Relaxed surfaces of Pt4Bi3Sb5 (Pm)

Miller indices refer to the conventional cell with roughly a = 6.6 Å, b = 8.2 Å, c = 5.5 Å, beta = 90.0°. A slab's termination, or an adsorbate's site, needn't be the most stable one. Unless it was free, the lattice is the bulk crystal's, which may come from another functional.

A (100) slab (6 Bi, 8 Pt and 10 Sb atoms), relaxed in RPBE with the first 16 atoms held:
24
Lattice="5.5329 0 0 0 8.438 0 0 0 26.3393" pbc="T T F"
Bi 1.102 2.12 5.893
Bi 1.102 6.318 5.893
Pt 5.175 0 6.983
Pt 5.236 4.219 7.102
Sb 3.618 2.115 7.629
Sb 3.618 6.323 7.629
Bi 1.048 0 9.349
Sb 1.087 4.219 9.367
Pt 2.694 2.157 10.204
Pt 2.694 6.281 10.204
Sb 4.137 0 11.116
Sb 4.24 4.219 11.135
Bi 1.394 2.112 12.704
Bi 1.394 6.326 12.704
Pt 5.23 0 13.569
Pt 5.29 4.219 13.652
Sb 3.817 2.109 14.524
Sb 3.817 6.329 14.524
Sb 0.811 4.219 16.186
Bi 0.675 0 16.297
Pt 2.481 2.15 16.799
Pt 2.481 6.288 16.799
Sb 3.834 4.219 17.793
Sb 3.6 0 17.937

A (100) slab with CO added as an adsorbate (6 Bi, 1 C, 1 O, 8 Pt and 10 Sb atoms), relaxed in RPBE with the first 16 atoms held:
26
Lattice="5.5329 0 0 0 8.438 0 0 0 26.3393" pbc="T T F"
Sb 3.587 0 5.908
Sb 3.817 4.219 6.046
Pt 2.465 2.151 7.041
Pt 2.465 6.287 7.041
Bi 0.662 0 7.55
Sb 0.798 4.219 7.65
Sb 3.787 2.115 9.324
Sb 3.787 6.323 9.324
Pt 5.29 4.219 10.187
Pt 5.23 0 10.27
Bi 1.394 2.112 11.135
Bi 1.394 6.326 11.135
Sb 4.137 0 12.723
Sb 4.24 4.219 12.704
Pt 2.694 2.157 13.635
Pt 2.694 6.281 13.635
Sb 1.131 4.219 14.398
Bi 1.044 0 14.536
Sb 3.806 2.16 16.126
Sb 3.806 6.277 16.126
Pt 5.421 4.219 16.71
Pt 5.341 0 17.062
Bi 1.43 2.29 17.995
Bi 1.43 6.147 17.995
C 4.652 8.436 18.825
O 4.228 -0.001 19.907

A (100) slab with CO added as an adsorbate (6 Bi, 1 C, 1 O, 8 Pt and 10 Sb atoms), relaxed in RPBE with the first 16 atoms held:
26
Lattice="5.5329 0 0 0 8.438 0 0 0 26.3393" pbc="T T F"
Bi 1.102 2.12 5.893
Bi 1.102 6.318 5.893
Pt 5.175 0 6.983
Pt 5.236 4.219 7.102
Sb 3.618 2.115 7.629
Sb 3.618 6.323 7.629
Bi 1.048 0 9.349
Sb 1.087 4.219 9.367
Pt 2.694 2.157 10.204
Pt 2.694 6.281 10.204
Sb 4.137 0 11.116
Sb 4.24 4.219 11.135
Bi 1.394 2.112 12.704
Bi 1.394 6.326 12.704
Pt 5.23 0 13.569
Pt 5.29 4.219 13.652
Sb 3.825 2.11 14.471
Sb 3.766 6.329 14.568
Sb 0.943 4.166 16.12
Bi 0.869 0.06 16.171
Pt 2.628 2.157 16.788
Pt 2.596 6.285 17.005
Sb 4.123 4.084 17.879
Sb 3.958 0.153 17.962
C 1.808 6.268 18.742
O 1.351 6.256 19.806

A (100) slab (6 Bi, 8 Pt and 10 Sb atoms), relaxed in RPBE with the first 16 atoms held:
24
Lattice="5.5329 0 0 0 8.438 0 0 0 26.3393" pbc="T T F"
Sb 3.587 0 5.908
Sb 3.817 4.219 6.046
Pt 2.465 2.151 7.041
Pt 2.465 6.287 7.041
Bi 0.662 0 7.55
Sb 0.798 4.219 7.65
Sb 3.787 2.115 9.324
Sb 3.787 6.323 9.324
Pt 5.29 4.219 10.187
Pt 5.23 0 10.27
Bi 1.394 2.112 11.135
Bi 1.394 6.326 11.135
Sb 4.137 0 12.723
Sb 4.24 4.219 12.704
Pt 2.694 2.157 13.635
Pt 2.694 6.281 13.635
Sb 1.121 4.219 14.446
Bi 1.074 0 14.498
Sb 3.642 2.114 16.215
Sb 3.642 6.324 16.215
Pt 5.259 4.219 16.712
Pt 5.194 0 16.854
Bi 1.12 2.126 17.943
Bi 1.12 6.312 17.943
